Relaxed point defects in Ti5ZnSb2 (I4/mcm)

Each is one defect in a periodic cell, named by the atoms that it adds and removes. Nearby atoms may have rearranged, and its site needn't be the most stable one. Unless it was free, the lattice is the bulk crystal's, which may come from another functional.

One Ti vacancy (Sb12Ti29Zn6, net moment 0.7 μB), relaxed in r2SCAN:
47
Lattice="0 10.4265 0 -10.4265 0 0 5.2132 -5.2132 7.7579" pbc="T T T"
Sb -1.637 3.564 0.146
Sb -8.791 6.851 0.147
Ti -5.214 0 1.293
Zn 0.001 0 1.293
Zn -5.213 5.213 1.293
Sb 1.635 3.575 2.439
Sb -1.637 6.862 2.44
Sb -6.907 -1.692 2.6
Ti -2.258 -0.799 2.596
Ti -8.171 0.807 2.594
Sb -3.524 1.695 2.604
Ti -0.795 2.213 2.626
Ti -6.021 2.958 2.59
Ti -2.994 4.425 2.614
Ti -7.425 6.003 2.618
Ti -4.406 7.477 2.598
Ti 0.794 8.209 2.614
Ti -5.214 -0.001 3.938
Zn 0.006 -0.004 3.89
Zn -5.205 5.213 3.89
Ti -0.01 5.214 3.858
Ti -0.781 -2.287 5.12
Ti 0.775 2.292 5.112
Ti 2.935 4.435 5.12
Ti -2.923 5.999 5.113
Ti -5.994 -2.926 5.224
Sb -3.496 -1.717 5.19
Ti 2.29 -0.785 5.231
Ti -2.278 0.779 5.224
Sb -6.937 1.718 5.175
Ti -4.438 2.921 5.232
Sb -1.724 3.496 5.169
Sb 1.717 6.93 5.154
Ti 0 5.215 6.406
Ti -5.223 0 6.486
Zn 0.008 0 6.454
Zn -5.207 5.217 6.454
Ti 2.956 -4.414 7.748
Sb -1.694 -3.521 7.744
Ti -4.419 -2.996 7.729
Ti 0.807 -2.263 7.746
Ti -2.212 -0.789 7.726
Ti 2.219 0.788 7.73
Ti 4.419 3.001 7.718
Sb 1.689 3.518 7.74
Ti -0.808 2.255 7.753
Ti -2.957 4.407 7.75

One Zn vacancy (Sb12Ti30Zn5, net moment 1.5 μB), relaxed in r2SCAN:
47
Lattice="0 10.4265 0 -10.4265 0 0 5.2132 -5.2132 7.7579" pbc="T T T"
Ti -2.25 0.763 0.03
Ti -9.659 2.254 0.033
Sb -8.705 6.918 0.002
Ti -0.756 8.187 0.04
Ti -8.176 9.668 0.035
Ti -5.21 0 1.293
Zn -5.216 5.213 1.293
Ti 0 5.213 1.293
Ti -0.756 2.24 2.546
Sb -6.914 -1.721 2.588
Ti -2.25 -0.763 2.556
Ti -8.176 0.759 2.551
Sb -3.505 1.72 2.587
Ti -5.993 2.942 2.595
Sb 1.721 3.508 2.584
Ti -2.946 4.435 2.592
Ti -7.485 5.996 2.596
Sb -1.716 6.919 2.587
Ti -4.43 7.48 2.593
Ti 0.768 8.172 2.553
Ti -5.215 0.004 3.884
Zn -0.002 -0.006 3.867
Zn -5.215 5.212 3.874
Ti 0.002 5.213 3.884
Ti 2.265 -0.775 5.146
Ti -2.27 0.775 5.149
Ti 0.772 2.267 5.144
Ti -5.994 -2.945 5.191
Ti -0.781 -2.268 5.153
Sb -3.505 -1.714 5.169
Sb -6.929 1.714 5.176
Ti -4.441 2.946 5.2
Sb -1.716 3.5 5.168
Ti 2.943 4.438 5.195
Ti -2.948 5.988 5.198
Sb 1.709 6.927 5.174
Ti -5.212 0.001 6.46
Zn -0.001 0.001 6.47
Zn -5.216 5.22 6.477
Ti -0.002 5.209 6.46
Ti -2.271 -0.782 7.748
Ti -0.78 2.271 7.749
Sb -1.701 -3.492 7.756
Ti 0.783 -2.267 7.751
Sb 3.497 -1.706 7.757
Ti 2.268 0.778 7.752
Sb 1.708 3.494 7.757

One Sb vacancy (Sb11Ti30Zn6, net moment 0.7 μB), relaxed in r2SCAN:
47
Lattice="0 10.4265 0 -10.4265 0 0 5.2132 -5.2132 7.7579" pbc="T T T"
Ti -2.236 0.857 0
Sb -6.89 1.724 0
Ti -9.629 2.231 0
Ti -4.343 2.937 0
Sb -1.575 3.612 0
Ti -7.594 4.411 0
Ti -2.897 5.999 0
Ti -8.049 7.021 0
Ti -0.565 8.082 0
Sb -3.46 8.71 0
Ti -8.27 9.705 0
Ti 0.288 5.415 1.246
Ti -5.18 0.015 1.284
Zn -0.049 0.01 1.31
Zn -5.278 5.201 1.261
Ti -4.421 7.438 2.546
Sb -6.95 8.637 2.462
Ti -2.305 -0.825 2.564
Ti -8.148 0.738 2.582
Sb -3.503 1.695 2.588
Ti -0.804 2.257 2.609
Ti -6.001 2.899 2.592
Sb 1.686 3.44 2.613
Ti -2.973 4.426 2.575
Sb -1.686 6.878 2.585
Ti 0.778 8.134 2.554
Ti -7.511 5.901 2.658
Ti -5.23 -0.06 3.833
Zn -0.007 -0.024 3.882
Zn -5.22 5.19 3.875
Ti -0.017 5.153 3.924
Ti -6.017 -2.956 5.148
Sb -3.527 -1.774 5.145
Ti -2.298 0.687 5.099
Ti -0.788 -2.315 5.165
Ti 2.241 -0.788 5.182
Sb -6.9 1.665 5.173
Ti 0.792 2.225 5.211
Ti -4.435 2.921 5.203
Ti 2.908 4.388 5.193
Ti -2.934 5.952 5.176
Sb 1.71 6.908 5.17
Sb -1.736 3.424 5.295
Zn -5.262 5.223 6.447
Zn -0.064 -0.012 6.496
Ti -4.926 0.201 6.511
Ti 0.033 5.228 6.473
